Relaxed point defects in Zr10Si3Sb3 (P-62m)

Each is one defect in a periodic cell, named by the atoms that it adds and removes. Nearby atoms may have rearranged, and its site needn't be the most stable one. Unless it was free, the lattice is the bulk crystal's, which may come from another functional.

One interstitial P atom (PSb12Si12Zr40), relaxed in r2SCAN with the lattice free:
65
Lattice="-8.2713 0 -5.6883 16.5395 0 0.0045 0 -14.3134 0" pbc="T T T"
Si 5.742 -9.961 -5.668
Zr 3.057 -9.019 -5.661
Si 0.895 -7.164 -5.667
Zr 6.272 -7.164 -5.674
Zr 3.057 -5.31 -5.661
Si 5.742 -4.368 -5.668
Zr -4.128 -11.952 -4.335
Zr 4.128 -11.948 -4.324
Zr -0.007 -9.575 -4.334
Zr 8.263 -9.554 -4.33
Zr -0.007 -4.753 -4.334
Zr 8.263 -4.775 -4.33
Zr -4.128 -2.377 -4.335
Zr 4.128 -2.38 -4.324
Zr 1.027 -12.559 -2.85
Zr 9.284 -12.569 -2.866
Sb -1.622 -11.521 -2.854
Sb 6.639 -11.501 -2.853
Sb 10.756 -10.018 -2.872
Zr -3.092 -8.973 -2.93
Sb -0.839 -7.164 -2.886
Zr 10.311 -7.164 -2.921
Zr -3.092 -5.355 -2.93
Sb 10.756 -4.31 -2.872
Sb -1.622 -2.808 -2.854
Sb 6.639 -2.827 -2.853
Zr 9.284 -1.759 -2.866
Zr -2.068 -0.008 -2.864
Zr 6.207 -0.008 -2.864
Sb 2.491 -9.996 -2.846
Zr 5.15 -8.953 -2.843
Zr 2.106 -7.164 -2.85
Sb 7.367 -7.164 -2.848
Zr 5.15 -5.376 -2.843
Sb 2.491 -4.333 -2.846
Zr 1.027 -1.769 -2.85
Sb 3.26 -0.008 -2.842
Sb 11.531 -0.008 -2.834
Zr 4.135 -11.936 -1.385
Zr 12.408 -11.918 -1.382
Zr -0.024 -9.548 -1.388
Zr 8.277 -9.541 -1.387
P 12.4 -7.164 -1.414
Zr -0.024 -4.781 -1.388
Zr 8.277 -4.787 -1.387
Zr 4.135 -2.393 -1.385
Zr 12.408 -2.411 -1.382
Zr 7.21 -12.499 -0.019
Zr 15.491 -12.514 -0.002
Si 1.585 -11.582 -0.017
Si 9.848 -11.592 -0.013
Si 5.718 -9.915 -0.018
Zr 3.077 -9.005 -0.017
Si 0.977 -7.164 -0.018
Zr 6.208 -7.164 -0.007
Zr 3.077 -5.323 -0.017
Si 5.718 -4.413 -0.018
Si 1.585 -2.746 -0.017
Si 9.848 -2.736 -0.013
Zr 7.21 -1.829 -0.019
Zr 15.491 -1.814 -0.002
Zr 2.137 -0.008 0.001
Si 5.106 -0.008 -0.021
Zr 10.401 -0.008 -0.002
Si 13.366 -0.008 -0.018
